Relaxed structures: P213 CoSi(110) on F-43m ScPtSb(110)

1 cell of CoSi(110) on 1 of ScPtSb(110), with [001] along [1-10]; the film is strained by +2.4% and +2.4% in the plane and −1.4% along its normal. The learned potential PET-MAD placed the film on the substrate, for up to three pairs of terminations. DFT then relaxed up to 6 Å on each side of the interface, with the rest of the substrate held and the rest of the film rigid, and the same atoms of each slab alone.

The interface (16 Co, 10 Pt, 10 Sb, 10 Sc and 16 Si atoms), relaxed in r2SCAN+rVV10:
62
Lattice="4.482 0 0 0 6.3384 0 0 0 48" pbc="T T F"
Sb 2.244 6.236 7.293
Sc 2.244 3.084 7.573
Pt 0.001 1.497 7.656
Sb 0 3.183 9.725
Pt 2.238 4.739 9.722
Sc 0.001 6.318 9.706
Sb 2.241 0 11.957
Pt 0 1.585 11.957
Sc 2.241 3.169 11.957
Sc 0 0 14.198
Sb 0 3.169 14.198
Pt 2.241 4.754 14.198
Sb 2.241 0 16.439
Pt 0 1.585 16.439
Sc 2.241 3.169 16.439
Sc 0 0 18.68
Sb 0 3.169 18.68
Pt 2.241 4.754 18.68
Sb 2.241 0 20.921
Pt 0 1.585 20.921
Sc 2.241 3.169 20.921
Sb 0 3.167 23.149
Pt 2.243 4.748 23.167
Sc 0.004 6.319 23.15
Pt 0.01 1.564 25.327
Sb 2.258 0.005 25.412
Sc 2.234 3.184 25.409
Sb 4.431 3.199 27.508
Sc 0.047 0.021 27.693
Pt 2.261 4.843 27.755
Si 2.319 0.972 29.118
Co 0.136 1.746 29.557
Si 1.409 3.685 29.77
Co 3.604 4.239 30.27
Co 1.386 5.821 30.502
Si 3.706 0.063 31.042
Co 2.316 1.997 31.14
Si 4.478 2.652 31.703
Si 2.284 4.261 32.101
Si 1.434 0.474 32.65
Co 0.088 4.903 32.649
Co 3.626 1.072 33.271
Co 1.383 2.649 33.525
Si 3.67 3.244 34.154
Co 2.335 5.169 34.18
Si 0.025 5.833 34.741
Si 2.264 1.063 35.122
Co 0.1 1.753 35.669
Si 1.437 3.651 35.696
Co 3.62 4.247 36.306
Co 1.377 5.824 36.55
Si 3.679 0.095 37.211
Co 2.345 1.967 37.194
Si 0.027 2.633 37.773
Si 2.264 4.244 38.134
Co 0.097 4.927 38.631
Si 1.451 0.53 38.898
Co 3.651 1.054 39.383
Co 1.349 2.729 39.544
Si 3.627 3.238 40.159
Co 2.359 5.15 40.174
Si 0.087 5.702 40.736

The slab of F-43m ScPtSb(110) alone (10 Pt, 10 Sb and 10 Sc atoms), relaxed in r2SCAN+rVV10:
30
Lattice="4.482 0 0 0 6.3384 0 0 0 33.6" pbc="T T F"
Sb 2.244 6.236 6.536
Sc 2.244 3.084 6.816
Pt 0.001 1.497 6.899
Sc 0.001 6.318 8.949
Sb 0 3.183 8.968
Pt 2.238 4.739 8.965
Sb 2.241 0 11.2
Pt 0 1.585 11.2
Sc 2.241 3.169 11.2
Sc 0 0 13.441
Sb 0 3.169 13.441
Pt 2.241 4.754 13.441
Sb 2.241 0 15.682
Pt 0 1.585 15.682
Sc 2.241 3.169 15.682
Sc 0 0 17.923
Sb 0 3.169 17.923
Pt 2.241 4.754 17.923
Sb 2.241 0 20.164
Pt 0 1.585 20.164
Sc 2.241 3.169 20.164
Sb 0 3.164 22.408
Pt 2.241 4.753 22.397
Sc 0 6.323 22.394
Sb 2.242 0.018 24.628
Pt 0.001 1.533 24.612
Sc 2.242 3.145 24.661
Pt 2.242 4.69 26.676
Sc 0.001 6.241 26.783
Sb 0.001 3.037 27.06

The strained slab of P213 CoSi(110) alone (16 Co and 16 Si atoms), relaxed in r2SCAN+rVV10:
32
Lattice="4.482 0 0 0 6.3384 0 0 0 25.6" pbc="T T F"
Si 2.319 1.207 6.966
Co 0.105 1.755 7.54
Si 1.371 3.676 7.517
Co 3.574 4.163 8.165
Co 1.404 5.851 8.314
Si 3.693 0.022 8.825
Co 2.339 1.976 9.087
Si 0.025 2.66 9.582
Si 2.258 4.261 9.941
Si 1.429 0.461 10.506
Co 0.098 4.921 10.514
Co 3.613 1.076 11.161
Co 1.388 2.643 11.414
Si 3.673 3.243 12.022
Co 2.339 5.151 12.038
Si 0.023 5.828 12.615
Si 2.262 1.058 12.995
Co 0.098 1.748 13.543
Si 1.435 3.646 13.57
Co 3.618 4.242 14.179
Co 1.375 5.819 14.424
Si 3.677 0.09 15.085
Co 2.342 1.962 15.067
Si 0.025 2.628 15.647
Si 2.262 4.239 16.008
Co 0.095 4.922 16.505
Si 1.449 0.525 16.771
Co 3.649 1.049 17.256
Co 1.347 2.724 17.418
Si 3.625 3.233 18.032
Co 2.357 5.145 18.047
Si 0.085 5.697 18.61
